Relaxed surfaces of WTeSe (R3m)

Miller indices refer to the conventional cell with roughly a = 3.4 Å, c = 20.4 Å. A slab's termination, or an adsorbate's site, needn't be the most stable one. Unless it was free, the lattice is the bulk crystal's, which may come from another functional.

A (0001) slab (2 Se, 2 Te and 2 W atoms), relaxed in r2SCAN+rVV10 with the first 2 atoms held:
6
Lattice="3.4194 0 0 -1.7097 2.9613 0 0 0 25.0638" pbc="T T F"
Te 0 0 10.837
Se 0 1.974 14.226
Se 0 0 7.372
W 1.71 0.987 8.983
W 0 0 15.839
Te 0 1.974 17.692

A (11-20) slab (20 Se, 20 Te and 20 W atoms), relaxed in r2SCAN+rVV10 with the first 30 atoms held:
60
Lattice="7.1349 0 0 -3.2776 11.3828 0 0 0 31.8372" pbc="T T F"
Se 5.317 0.504 12.499
Te 1.514 1.463 12.499
W -0.818 2.846 12.499
Se 3.678 6.195 12.499
Te -0.125 7.155 12.499
W -2.456 8.538 12.499
W 0.002 0.001 14.209
Se 4.498 3.349 14.209
Te 0.695 4.309 14.209
W -1.637 5.692 14.209
Se 2.859 9.041 14.209
Te -0.944 10 14.209
Se 5.317 0.504 15.919
Te 1.514 1.463 15.919
W -0.818 2.846 15.919
Se 3.678 6.195 15.919
Te -0.125 7.155 15.919
W -2.456 8.538 15.919
W 0.002 0.001 17.628
Se 4.498 3.349 17.628
Te 0.695 4.309 17.628
W -1.637 5.692 17.628
Se 2.859 9.041 17.628
Te -0.944 10 17.628
Se 5.317 0.504 19.338
Te 1.514 1.463 19.338
W -0.818 2.846 19.338
Se 3.678 6.195 19.338
Te -0.125 7.155 19.338
W -2.456 8.538 19.338
Te -1.154 8.169 7.048
Te 0.497 4.606 7.387
Se 4.391 3.524 7.478
W 5.428 5.773 8.038
Te 1.305 1.401 8.86
Se 5.257 0.587 9.073
W 6.072 2.893 9.151
Se 3.276 6.086 9.276
W 4.817 8.014 9.402
Te -0.92 9.963 10.642
Te 0.616 4.325 10.697
Se 2.886 9.075 10.69
W 0.003 0.057 10.773
W 5.423 5.781 10.76
Se 4.42 3.411 10.922
Se 4.42 3.411 20.915
W 0.003 0.057 21.064
Te 0.616 4.325 21.14
W 5.423 5.781 21.078
Se 2.886 9.075 21.148
Te -0.92 9.963 21.195
W 4.817 8.014 22.435
Se 3.276 6.086 22.561
W 6.072 2.893 22.686
Se 5.257 0.587 22.764
Te 1.305 1.401 22.978
W 5.428 5.773 23.8
Se 4.391 3.524 24.36
Te 0.497 4.606 24.451
Te -1.154 8.169 24.789

A (0 1 -1 11) slab (10 Se, 10 Te and 10 W atoms), relaxed in r2SCAN+rVV10 with the first 15 atoms held:
30
Lattice="3.4194 0 0 1.7097 12.8417 0 0 0 31.9017" pbc="T T F"
Se 3.419 11.793 12.113
W 3.419 0.645 12.947
Te 3.419 3.307 13.464
Se 1.71 9.289 13.694
W 3.419 10.983 14.528
Te 1.71 0.803 15.045
Se 3.419 6.785 15.275
W 1.71 8.479 16.109
Te 1.71 11.14 16.626
Se 1.71 4.281 16.857
W 3.419 5.975 17.69
Te 3.419 8.637 18.207
Se 3.419 1.777 18.438
W 1.71 3.471 19.271
Te 1.71 6.133 19.788
Se 3.419 6.274 7.466
Se 1.71 3.355 8.744
W 1.709 7.057 9.158
W 3.419 4.976 9.674
Te 3.42 9.032 9.944
Se 3.419 1.305 10.552
W 1.71 3.05 11.3
Te 1.71 5.886 11.63
Se 3.419 12.156 19.869
W 3.419 0.932 20.835
Te 3.419 3.582 21.385
Se 1.71 9.559 21.387
W 3.419 11.216 22.196
Te 1.71 0.96 22.962
Te 1.71 10.987 24.316

A (1 0 -1 10) slab (10 Se, 10 Te and 10 W atoms), relaxed in r2SCAN+rVV10 with the first 15 atoms held:
30
Lattice="3.4194 0 0 0 12.0187 0 0 0 32.7922" pbc="T T F"
Te 1.71 4.162 12.438
W 0 2.291 13.401
Se 0 11.77 13.597
Te 0 6.594 14.127
W 1.71 4.723 15.09
Se 1.71 2.184 15.286
Te 1.71 9.026 15.817
W 0 7.155 16.78
Se 0 4.616 16.975
Te 0 11.458 17.506
W 1.71 9.588 18.469
Se 1.71 7.048 18.665
Te 1.71 1.872 19.196
W 0 0.001 20.158
Se 0 9.48 20.354
Te 0 8.7 6.42
W 1.71 8.491 8.541
Te 1.71 11.184 8.89
Se 0 7.124 9.83
W 0 9.627 10.361
Te 0 1.652 10.739
W 1.71 11.783 11.696
Se 1.71 9.274 12.203
Te 0 4.343 20.97
W 1.71 2.399 21.855
Se 1.71 11.873 22.03
Te 1.71 6.691 23.076
W 0 4.623 23.643
Se 0 2.122 23.724
Se 1.71 4.585 25.479
